Relaxed structures: V2Ru

One point defect at a time was put into V2Ru: Ru vacancy; B interstitial. The perfect cell has 27 atoms. Its lattice was held, and the atoms relaxed.

V2Ru (I4/mmm), relaxed in r2SCAN+D3(BJ)-ATM:
{"group": "I4/mmm", "cell": {"a": 2.953, "c": 9.012}, "sites": [["Ru", "2a", 0, 0, 0], ["V", "4e", 0, 0, 0.3308]]}

A neutral Ru vacancy in V2Ru (I4/mmm), 27-atom cell, relaxed in r2SCAN:
{"group": "I4/mmm", "cell": {"a": 8.88, "c": 9.032}, "sites": [["Ru", "8h", 0.1672, 0.1672, 0.5], ["Ru", "8i", 0, 0.3345, 0], ["V", "4e", 0, 0, 0.3341], ["V", "16m", 0.1616, 0.1616, 0.1643], ["V", "16n", 0, 0.3319, 0.3296]]}

A neutral Ru vacancy in V2Ru (I4/mmm), 27-atom cell, relaxed in PBEsol:
{"group": "I4/mmm", "cell": {"a": 8.83, "c": 8.97}, "sites": [["Ru", "8h", 0.1672, 0.1672, 0.5], ["Ru", "8i", 0, 0.3351, 0], ["V", "4e", 0, 0, 0.3338], ["V", "16m", 0.1619, 0.1619, 0.1649], ["V", "16n", 0, 0.3319, 0.329]]}

A neutral Ru vacancy in V2Ru (I4/mmm), 27-atom cell, relaxed in r2SCAN+D3(BJ)-ATM:
{"group": "I4/mmm", "cell": {"a": 8.859, "c": 9.012}, "sites": [["Ru", "8h", 0.1672, 0.1672, 0.5], ["Ru", "8i", 0, 0.3344, 0], ["V", "4e", 0, 0, 0.3339], ["V", "16m", 0.1615, 0.1615, 0.1643], ["V", "16n", 0, 0.3319, 0.3295]]}

A neutral B interstitial in V2Ru (I4/mmm), 27-atom cell, relaxed in r2SCAN:
{"group": "I4mm", "cell": {"a": 8.88, "c": 9.032}, "sites": [["B", "2a", 0, 0, 0.16], ["Ru", "2a", 0, 0, 0.3699], ["Ru", "8c", 0.1713, 0.1713, 0.8267], ["Ru", "8d", 0, 0.3337, 0.3322], ["V", "2a", 0, 0, 0.6664], ["V", "2a", 0, 0, 0.9533], ["V", "8c", 0.166, 0.166, 0.1577], ["V", "8c", 0.1692, 0.1692, 0.503], ["V", "8d", 0, 0.3338, 0.9975], ["V", "8d", 0, 0.3355, 0.6611]]}

A neutral B interstitial in V2Ru (I4/mmm), 27-atom cell, relaxed in PBEsol:
{"group": "I4mm", "cell": {"a": 8.83, "c": 8.97}, "sites": [["B", "2a", 0, 0, 0.1593], ["Ru", "2a", 0, 0, 0.3701], ["Ru", "8c", 0.1722, 0.1722, 0.8267], ["Ru", "8d", 0, 0.3333, 0.3322], ["V", "2a", 0, 0, 0.6665], ["V", "2a", 0, 0, 0.9515], ["V", "8c", 0.1658, 0.1658, 0.1567], ["V", "8c", 0.1692, 0.1692, 0.5045], ["V", "8d", 0, 0.3338, 0.9979], ["V", "8d", 0, 0.3358, 0.6605]]}

A neutral B interstitial in V2Ru (I4/mmm), 27-atom cell, relaxed in r2SCAN+D3(BJ)-ATM:
{"group": "I4mm", "cell": {"a": 8.859, "c": 9.012}, "sites": [["B", "2a", 0, 0, 0.1599], ["Ru", "2a", 0, 0, 0.3699], ["Ru", "8c", 0.1713, 0.1713, 0.8266], ["Ru", "8d", 0, 0.3336, 0.3322], ["V", "2a", 0, 0, 0.6663], ["V", "2a", 0, 0, 0.9532], ["V", "8c", 0.166, 0.166, 0.1576], ["V", "8c", 0.1692, 0.1692, 0.5032], ["V", "8d", 0, 0.3338, 0.9976], ["V", "8d", 0, 0.3355, 0.661]]}
